Relaxed point defects in CdZn2Sn3N6 (P31m)

Each is one defect in a periodic cell, named by the atoms that it adds and removes. Nearby atoms may have rearranged, and its site needn't be the most stable one. Unless it was free, the lattice is the bulk crystal's, which may come from another functional.

Sn in place of one Zn atom (Cd6N36Sn19Zn11, charge +2), loosely relaxed in r2SCAN+rVV10:
72
Lattice="0 -9.7533 0 -8.4466 -4.8767 0 0 0 -11.0254" pbc="T T T"
N -3.609 -9.761 -9.768
N -6.631 -8.032 -9.767
N -3.798 -6.588 -9.774
N -6.452 -4.87 -9.763
N -3.821 -3.131 -9.767
N -0.999 -1.727 -9.782
N -6.655 -11.486 -9.673
N -1.005 -7.978 -9.66
N -0.774 -4.893 -9.661
Sn -8.44 -11.374 -8.584
Zn -2.815 -11.372 -8.614
Cd -5.557 -9.687 -8.551
Zn -8.42 -8.074 -8.599
Zn -2.865 -8.127 -8.598
Zn -5.631 -6.495 -8.608
Cd -8.429 -4.944 -8.552
Cd -2.88 -4.834 -8.552
Zn -5.594 -3.298 -8.599
N -5.655 -13.014 -6.661
N -8.444 -8.15 -6.661
N -2.817 -8.119 -6.66
N -5.639 -6.509 -6.665
N -2.824 -1.632 -6.68
N -0.006 -6.509 -6.588
N -5.643 -9.759 -6.455
N -0.004 -9.747 -6.454
N -2.813 -4.885 -6.454
Sn -4.68 -11.421 -5.625
Sn -1.924 -9.76 -5.626
Sn -4.673 -8.096 -5.604
Sn -7.501 -6.544 -5.609
Sn -4.735 -4.88 -5.607
Sn -1.86 -3.214 -5.623
Sn -7.478 -13.009 -5.53
Sn -7.524 -9.728 -5.532
Sn -1.902 -6.534 -5.534
N -0.983 -1.719 -4.253
N -6.623 -11.451 -4.234
N -3.628 -9.748 -4.242
N -6.633 -8.034 -4.224
N -0.981 -8.029 -4.225
N -3.801 -6.585 -4.229
N -6.452 -4.872 -4.221
N -0.826 -4.894 -4.224
N -3.819 -3.149 -4.246
Zn -8.445 -11.374 -3.084
Zn -2.816 -11.373 -3.145
Zn -2.81 -8.142 -3.106
Zn -5.631 -6.496 -3.108
Zn -5.607 -3.237 -3.107
Zn -0.013 -3.24 -3.106
Cd -5.588 -9.743 -3.033
Cd -2.82 -4.834 -3.033
Cd -0.01 -0.017 -3.032
N -2.825 -8.154 -1.154
N -5.643 -6.51 -1.163
N -0.027 -3.253 -1.155
N -5.62 -3.249 -1.156
N -2.826 -1.633 -1.197
N -0.009 -6.509 -1.123
N -5.638 -9.779 -0.921
N -0.02 -9.742 -0.919
N -2.803 -4.873 -0.92
Sn -7.455 -12.985 -0.138
Sn -4.648 -11.42 -0.127
Sn -1.939 -9.79 -0.134
Sn -7.556 -9.724 -0.138
Sn -4.688 -8.094 -0.106
Sn -1.897 -6.565 -0.138
Sn -7.495 -6.539 -0.108
Sn -4.735 -4.891 -0.11
Sn -1.88 -3.189 -0.128

One Cd vacancy (Cd11N72Sn36Zn24, charge -2), relaxed in r2SCAN+rVV10:
143
Lattice="5.6311 -9.7533 5.5127 -11.2622 0 5.5127 -5.6311 -9.7533 -5.5127" pbc="T T T"
N -5.641 -13.03 -1.155
N -8.463 -11.399 -1.155
N -2.79 -11.384 -1.155
N -8.463 -8.109 -1.155
N -2.789 -8.125 -1.154
N -5.641 -6.478 -1.156
N -5.631 -9.754 -1.028
N -2.812 -14.636 -0.932
N -11.268 -9.754 -0.932
N -2.812 -4.871 -0.932
Sn -4.687 -11.389 -0.181
Sn -7.519 -9.754 -0.179
Sn -4.687 -8.118 -0.182
Sn -1.847 -16.309 -0.148
Sn -4.733 -14.638 -0.075
Sn -7.494 -12.98 -0.079
Sn -1.851 -12.973 -0.075
Sn -10.31 -11.418 -0.075
Sn -13.199 -9.755 -0.147
Sn -1.905 -9.755 -0.078
Sn -10.31 -8.09 -0.075
Sn -7.494 -6.527 -0.079
Sn -1.85 -6.534 -0.076
Sn -4.733 -4.87 -0.075
Sn -1.846 -3.198 -0.147
N -1.038 -17.713 1.23
N -14.821 -9.754 1.23
N -1.037 -1.795 1.232
N -3.862 -16.337 1.288
N -6.481 -14.638 1.277
N -0.816 -14.578 1.289
N -9.436 -12.933 1.276
N -3.815 -12.903 1.253
N -12.219 -11.512 1.289
N -6.643 -11.504 1.3
N -0.978 -11.461 1.277
N -9.266 -9.753 1.254
N -3.609 -9.754 1.3
N -12.218 -7.997 1.289
N -6.643 -8.005 1.299
N -0.977 -8.048 1.275
N -9.438 -6.576 1.277
N -3.816 -6.607 1.253
N -6.481 -4.87 1.277
N -0.817 -4.927 1.289
N -3.86 -3.173 1.287
Zn -2.73 -17.888 2.416
Zn -5.627 -16.266 2.42
Zn -0.046 -16.328 2.416
Zn -11.273 -13.008 2.42
Zn -5.629 -12.982 2.408
Zn 0.007 -13.014 2.42
Zn -8.427 -11.366 2.408
Zn -2.838 -11.371 2.409
Zn -14.127 -11.31 2.416
Cd -5.63 -9.755 2.425
Zn -14.116 -8.206 2.417
Zn -8.428 -8.142 2.409
Zn -2.838 -8.14 2.408
Zn -11.273 -6.501 2.42
Zn -5.629 -6.528 2.407
Zn 0.006 -6.496 2.42
Zn -5.627 -3.244 2.42
Zn -0.044 -3.177 2.416
Zn -2.729 -1.623 2.417
Cd -2.805 -14.654 2.46
Cd -8.447 -14.635 2.489
Cd -11.285 -9.757 2.46
Cd 0.002 -9.756 2.489
Cd -8.448 -4.877 2.489
Cd -2.803 -4.86 2.46
N -8.472 -17.866 4.361
N -11.234 -16.269 4.36
N -5.644 -16.254 4.367
N -11.253 -13.016 4.367
N -5.633 -13.006 4.36
N 0.005 -12.993 4.366
N -8.446 -11.381 4.36
N -2.815 -11.377 4.361
N 2.814 -11.347 4.361
N 2.814 -8.161 4.36
N -8.445 -8.127 4.36
N -2.814 -8.13 4.36
N -11.254 -6.492 4.366
N -5.633 -6.503 4.36
N 0.004 -6.514 4.366
N -5.644 -3.254 4.366
N -11.233 -3.237 4.36
N -8.474 -1.643 4.36
N -5.631 -9.754 4.541
N -8.445 -14.629 4.591
N -2.82 -14.622 4.564
N -11.253 -9.754 4.563
N -0.001 -9.754 4.59
N -8.446 -4.879 4.591
N -2.82 -4.886 4.564
Sn -7.501 -16.303 5.427
Sn -10.368 -14.647 5.428
Sn -4.736 -14.632 5.421
Sn -7.487 -12.969 5.438
Sn -1.853 -12.968 5.42
Sn -10.304 -11.418 5.42
Sn -4.677 -11.408 5.414
Sn 0.974 -11.411 5.427
Sn -7.541 -9.754 5.415
Sn -1.917 -9.753 5.438
Sn -10.303 -8.09 5.42
Sn -4.677 -8.1 5.413
Sn 0.974 -8.097 5.426
Sn -7.488 -6.538 5.438
Sn -1.853 -6.54 5.42
Sn -10.369 -4.861 5.428
Sn -4.736 -4.876 5.42
Sn -7.5 -3.205 5.426
Sn -10.322 -17.877 5.517
Sn 3.753 -9.754 5.517
Sn -10.323 -1.628 5.516
N -9.44 -16.349 6.814
N -6.46 -14.599 6.801
N -9.413 -12.897 6.799
N -3.807 -12.912 6.781
N -6.614 -11.453 6.787
N -1.02 -11.459 6.8
N -9.278 -9.753 6.782
N -3.668 -9.753 6.786
N 1.983 -9.753 6.812
N -6.613 -8.055 6.785
N -1.019 -8.05 6.799
N -9.415 -6.611 6.8
N -3.809 -6.597 6.782
N -6.461 -4.907 6.8
N -9.44 -3.161 6.812
Zn -5.613 -13 7.933
Zn -8.451 -11.361 7.933
Zn -2.83 -11.393 7.933
Zn -8.451 -8.148 7.933
Zn -2.831 -8.116 7.933
Zn -5.612 -6.51 7.932
Cd -8.455 -14.65 7.994
Cd -5.631 -9.756 8.028
Cd 0.017 -9.756 7.994
Cd -8.455 -4.864 7.994
N -5.629 -9.752 10.122
